Relaxed structures: F-43m ZnTe(110) on Pnma BaCu2Se2(001)

3 cells of ZnTe(110) on 2 of BaCu2Se2(001), with [1-10] along [010]; the film is strained by +4.2% and −3.0% in the plane and −1.0% along its normal. The learned potential PET-MAD placed the film on the substrate, for up to three pairs of terminations. DFT then relaxed up to 6 Å on each side of the interface, with the rest of the substrate held and the rest of the film rigid, and the same atoms of each slab alone.

The strained slab of F-43m ZnTe(110) alone (27 Te and 27 Zn atoms), relaxed in r2SCAN+rVV10:
54
Lattice="4.1754 0 0 0 19.0213 0 0 0 30.72" pbc="T T F"
Te 2.461 3.187 6.686
Te 2.461 9.527 6.686
Te 2.461 15.868 6.687
Zn 0.372 1.911 7.432
Zn 0.372 8.25 7.433
Zn 0.372 14.592 7.433
Zn 2.465 4.594 8.904
Zn 2.466 10.935 8.905
Zn 2.466 17.276 8.905
Te 0.376 6.206 9.006
Te 0.376 12.547 9.007
Te 0.376 18.887 9.006
Zn 0.38 1.451 11.131
Te 2.466 3.061 11.091
Zn 0.38 7.791 11.13
Te 2.466 9.401 11.091
Zn 0.379 14.132 11.131
Te 2.466 15.741 11.091
Zn 2.468 4.608 13.23
Te 0.38 6.212 13.23
Zn 2.468 10.948 13.23
Te 0.38 12.552 13.23
Zn 2.468 17.289 13.23
Te 0.38 18.893 13.23
Zn 0.381 1.438 15.36
Te 2.468 3.042 15.36
Zn 0.381 7.778 15.36
Te 2.468 9.382 15.36
Zn 0.381 14.118 15.36
Te 2.468 15.723 15.36
Zn 2.468 4.608 17.489
Te 0.38 6.212 17.489
Zn 2.468 10.948 17.489
Te 0.38 12.552 17.489
Zn 2.468 17.289 17.489
Te 0.38 18.893 17.489
Zn 0.38 1.447 19.591
Te 2.467 3.057 19.627
Zn 0.38 7.787 19.591
Te 2.467 9.397 19.627
Zn 0.38 14.127 19.591
Te 2.467 15.738 19.627
Te 0.376 6.2 21.714
Te 0.376 12.541 21.714
Te 0.376 18.881 21.714
Zn 2.465 4.588 21.818
Zn 2.465 10.928 21.818
Zn 2.465 17.268 21.818
Zn 0.372 1.9 23.288
Zn 0.372 8.241 23.288
Zn 0.372 14.581 23.288
Te 2.461 3.178 24.034
Te 2.461 9.519 24.034
Te 2.461 15.859 24.034

The interface (20 Ba, 40 Cu, 40 Se, 27 Te and 27 Zn atoms), relaxed in r2SCAN+rVV10:
154
Lattice="4.1754 0 0 0 19.0213 0 0 0 60.48" pbc="T T F"
Se 1.049 6.055 7.668
Se 1.049 15.566 7.668
Cu 1.041 8.428 8.161
Cu 1.041 17.939 8.161
Cu 3.136 5.602 8.634
Cu 3.136 15.113 8.634
Se 3.13 -0.001 8.918
Se 3.13 9.509 8.918
Ba 1.042 2.58 9.169
Ba 1.042 12.091 9.169
Ba 1.044 7.178 10.843
Ba 1.044 16.689 10.843
Se 3.135 4.534 10.861
Se 3.135 14.045 10.861
Cu 3.132 0.508 11.308
Cu 3.132 10.018 11.308
Se 1.044 1.477 12.186
Cu 1.046 3.968 12.195
Se 1.044 10.987 12.186
Cu 1.046 13.478 12.195
Cu 3.131 5.495 13.109
Se 3.131 7.997 13.063
Cu 3.131 15.005 13.109
Se 3.131 17.507 13.063
Cu 1.044 8.987 13.84
Cu 1.044 18.498 13.84
Ba 3.131 2.296 14.549
Se 1.044 4.961 14.465
Ba 3.131 11.807 14.549
Se 1.044 14.472 14.465
Ba 3.131 7.051 16.112
Ba 3.131 16.562 16.112
Se 1.044 0.206 16.197
Se 1.044 9.717 16.197
Cu 1.044 4.232 16.821
Cu 1.044 13.743 16.821
Cu 3.131 0.739 17.553
Se 3.131 3.241 17.598
Cu 3.131 10.25 17.553
Se 3.131 12.752 17.598
Se 1.044 6.269 18.439
Se 1.044 15.78 18.439
Cu 1.044 8.771 18.485
Cu 1.044 18.282 18.485
Cu 3.131 5.279 19.216
Cu 3.131 14.789 19.216
Se 3.131 9.305 19.84
Se 3.131 18.815 19.84
Ba 1.044 2.459 19.925
Ba 1.044 11.97 19.925
Ba 1.044 7.215 21.488
Ba 1.044 16.725 21.488
Se 3.131 4.549 21.573
Se 3.131 14.06 21.573
Cu 3.131 0.523 22.197
Cu 3.131 10.034 22.197
Cu 1.044 4.016 22.929
Cu 1.044 13.527 22.929
Se 1.044 1.514 22.974
Se 1.044 11.025 22.974
Se 3.131 7.997 23.815
Se 3.131 17.507 23.815
Cu 3.131 5.495 23.86
Cu 3.131 15.005 23.86
Cu 1.044 8.987 24.592
Cu 1.044 18.498 24.592
Se 1.044 4.961 25.216
Se 1.044 14.472 25.216
Ba 3.131 2.296 25.301
Ba 3.131 11.807 25.301
Se 1.044 0.206 26.948
Ba 3.131 7.051 26.864
Se 1.044 9.717 26.948
Ba 3.131 16.562 26.864
Cu 1.044 4.232 27.573
Cu 1.044 13.743 27.573
Cu 3.131 0.739 28.304
Se 3.131 3.241 28.35
Cu 3.131 10.25 28.304
Se 3.131 12.752 28.35
Se 1.047 6.268 29.129
Cu 1.026 8.75 29.203
Cu 1.079 18.301 29.245
Se 1.11 15.8 29.273
Cu 3.135 5.285 29.888
Cu 3.203 14.793 30.108
Se 3.086 9.225 30.465
Ba 1.034 2.502 30.649
Ba 1.01 11.922 30.725
Se 3.12 18.893 30.703
Se 3.233 4.623 32.168
Ba 1.085 7.088 32.21
Ba 1.066 16.897 32.284
Se 3.377 14.195 32.485
Cu 2.788 9.956 32.712
Cu 2.925 0.987 33.036
Cu 1.231 4.036 33.431
Cu 1.312 13.638 33.614
Se 0.69 9.879 33.653
Se 0.82 1.735 33.885
Te 2.629 18.018 35.411
Te 2.258 5.57 35.497
Zn 0.162 3.907 35.649
Te 2.225 12.371 35.718
Zn 0.176 10.774 35.836
Zn 0.534 16.743 36.216
Zn 2.355 0.723 37.592
Te 0.25 2.31 37.716
Zn 2.144 7.141 37.659
Te 0.073 8.793 37.652
Zn 2.366 13.507 37.984
Te 0.291 15.059 38.072
Te 2.278 5.57 39.842
Zn 0.198 3.938 39.872
Zn 0.201 10.218 39.86
Te 2.313 18.309 39.862
Te 2.3 11.828 39.973
Zn 0.225 16.753 40.041
Zn 2.299 0.778 42.038
Te 0.21 2.382 42.038
Zn 2.299 7.119 42.038
Te 0.21 8.723 42.038
Zn 2.299 13.459 42.038
Te 0.21 15.063 42.038
Zn 0.211 3.948 44.167
Te 2.298 5.553 44.167
Zn 0.211 10.289 44.167
Te 2.298 11.893 44.167
Zn 0.211 16.629 44.167
Te 2.298 18.233 44.167
Zn 2.299 0.778 46.297
Te 0.21 2.382 46.297
Zn 2.299 7.119 46.297
Te 0.21 8.723 46.297
Zn 2.299 13.459 46.297
Te 0.21 15.063 46.297
Zn 0.211 3.957 48.398
Te 2.297 5.568 48.434
Zn 0.211 10.298 48.398
Te 2.297 11.908 48.434
Zn 0.211 16.638 48.398
Te 2.297 18.248 48.434
Te 0.206 2.37 50.521
Te 0.206 8.711 50.521
Te 0.206 15.051 50.521
Zn 2.296 0.758 50.625
Zn 2.296 7.098 50.625
Zn 2.296 13.439 50.625
Zn 0.202 4.411 52.095
Zn 0.202 10.751 52.095
Zn 0.202 17.092 52.095
Te 2.291 5.689 52.842
Te 2.291 12.03 52.842
Te 2.291 18.37 52.842

The interface (20 Ba, 40 Cu, 40 Se, 27 Te and 27 Zn atoms), relaxed in r2SCAN+rVV10:
154
Lattice="4.1754 0 0 0 19.0213 0 0 0 60.48" pbc="T T F"
Se 3.151 3.125 7.334
Se 3.151 12.636 7.334
Cu 1.068 4.253 7.521
Cu 1.068 13.764 7.521
Cu 3.134 1.033 8.16
Cu 3.134 10.544 8.16
Se 1.038 6.386 8.519
Se 1.038 15.896 8.519
Cu 1.047 8.759 8.95
Cu 1.047 18.27 8.95
Cu 3.126 5.445 9.207
Cu 3.126 14.955 9.207
Se 3.133 9.28 10.04
Se 3.133 18.791 10.04
Ba 1.046 2.587 10.144
Ba 1.046 12.098 10.144
Se 3.132 4.588 11.704
Ba 1.043 7.135 11.693
Se 3.132 14.099 11.704
Ba 1.043 16.646 11.693
Cu 3.131 0.523 12.362
Cu 3.131 10.034 12.362
Se 1.044 1.514 13.139
Cu 1.044 4.016 13.093
Se 1.044 11.025 13.139
Cu 1.044 13.527 13.093
Cu 3.131 5.495 14.025
Se 3.131 7.997 13.98
Cu 3.131 15.005 14.025
Se 3.131 17.507 13.98
Cu 1.044 8.987 14.757
Cu 1.044 18.498 14.757
Se 1.044 4.961 15.381
Se 1.044 14.472 15.381
Ba 3.131 2.296 15.466
Ba 3.131 11.807 15.466
Ba 3.131 7.051 17.029
Ba 3.131 16.562 17.029
Se 1.044 0.206 17.113
Se 1.044 9.717 17.113
Cu 1.044 4.232 17.738
Cu 1.044 13.743 17.738
Cu 3.131 0.739 18.469
Se 3.131 3.241 18.515
Cu 3.131 10.25 18.469
Se 3.131 12.752 18.515
Se 1.044 6.269 19.355
Cu 1.044 8.771 19.401
Se 1.044 15.78 19.355
Cu 1.044 18.282 19.401
Cu 3.131 5.279 20.132
Cu 3.131 14.789 20.132
Ba 1.044 2.459 20.841
Se 3.131 9.305 20.757
Ba 1.044 11.97 20.841
Se 3.131 18.815 20.757
Ba 1.044 7.215 22.405
Ba 1.044 16.725 22.405
Se 3.131 4.549 22.489
Se 3.131 14.06 22.489
Cu 3.131 0.523 23.114
Cu 3.131 10.034 23.114
Cu 1.044 4.016 23.845
Cu 1.044 13.527 23.845
Se 1.044 1.514 23.891
Se 1.044 11.025 23.891
Se 3.131 7.997 24.731
Se 3.131 17.507 24.731
Cu 3.131 5.495 24.777
Cu 3.131 15.005 24.777
Cu 1.044 8.987 25.508
Cu 1.044 18.498 25.508
Se 1.044 4.961 26.133
Se 1.044 14.472 26.133
Ba 3.131 2.296 26.217
Ba 3.131 11.807 26.217
Ba 3.13 7.104 27.732
Ba 3.131 16.597 27.755
Se 1.043 0.218 27.856
Se 1.042 9.78 27.856
Cu 1.043 4.206 28.486
Cu 1.042 13.711 28.506
Se 3.13 3.202 29.24
Cu 3.13 0.702 29.261
Cu 3.128 10.229 29.289
Se 3.13 12.737 29.345
Se 1.042 6.33 29.948
Cu 1.038 8.873 30.147
Se 1.044 15.833 30.067
Cu 1.042 18.364 30.158
Cu 3.13 5.246 30.755
Cu 3.132 14.796 30.78
Se 3.127 9.398 31.592
Se 3.13 18.906 31.573
Ba 1.042 2.59 31.672
Ba 1.041 12.066 31.804
Ba 1.041 7.034 32.892
Ba 1.041 16.737 33.013
Se 3.13 4.634 33.066
Se 3.129 14.326 33.242
Zn 3.146 13.598 35.625
Te 1.058 12.05 35.753
Te 1.062 18.79 35.893
Te 1.054 5.996 36.137
Zn 3.15 1.067 36.548
Zn 3.142 7.284 36.857
Te 3.148 15.456 37.828
Zn 1.061 17.056 37.998
Zn 1.057 10.983 38.088
Te 3.147 2.929 38.275
Zn 1.059 4.498 38.258
Te 3.145 9.375 38.28
Zn 3.148 14.096 40.147
Te 1.061 18.656 40.19
Zn 3.148 1.235 40.335
Te 1.062 6.101 40.326
Zn 3.149 7.703 40.295
Te 1.061 12.477 40.26
Te 3.149 2.903 42.392
Zn 1.062 4.507 42.392
Te 3.149 9.243 42.392
Zn 1.062 10.847 42.392
Te 3.149 15.584 42.392
Zn 1.062 17.188 42.392
Zn 3.15 1.337 44.521
Te 1.061 6.073 44.521
Zn 3.15 7.677 44.521
Te 1.061 12.413 44.521
Zn 3.15 14.018 44.521
Te 1.061 18.754 44.521
Te 3.149 2.903 46.651
Zn 1.062 4.507 46.65
Te 3.149 9.243 46.651
Zn 1.062 10.847 46.65
Te 3.149 15.584 46.651
Zn 1.062 17.188 46.65
Zn 3.149 1.328 48.752
Te 1.061 6.058 48.788
Zn 3.149 7.668 48.752
Te 1.061 12.399 48.788
Zn 3.149 14.009 48.752
Te 1.061 18.739 48.788
Te 3.145 2.915 50.875
Te 3.145 9.255 50.875
Te 3.145 15.595 50.875
Zn 1.059 4.527 50.979
Zn 1.059 10.867 50.979
Zn 1.059 17.208 50.979
Zn 3.14 0.874 52.449
Zn 3.14 7.215 52.449
Zn 3.14 13.555 52.449
Te 1.054 5.936 53.195
Te 1.054 12.277 53.195
Te 1.054 18.617 53.195
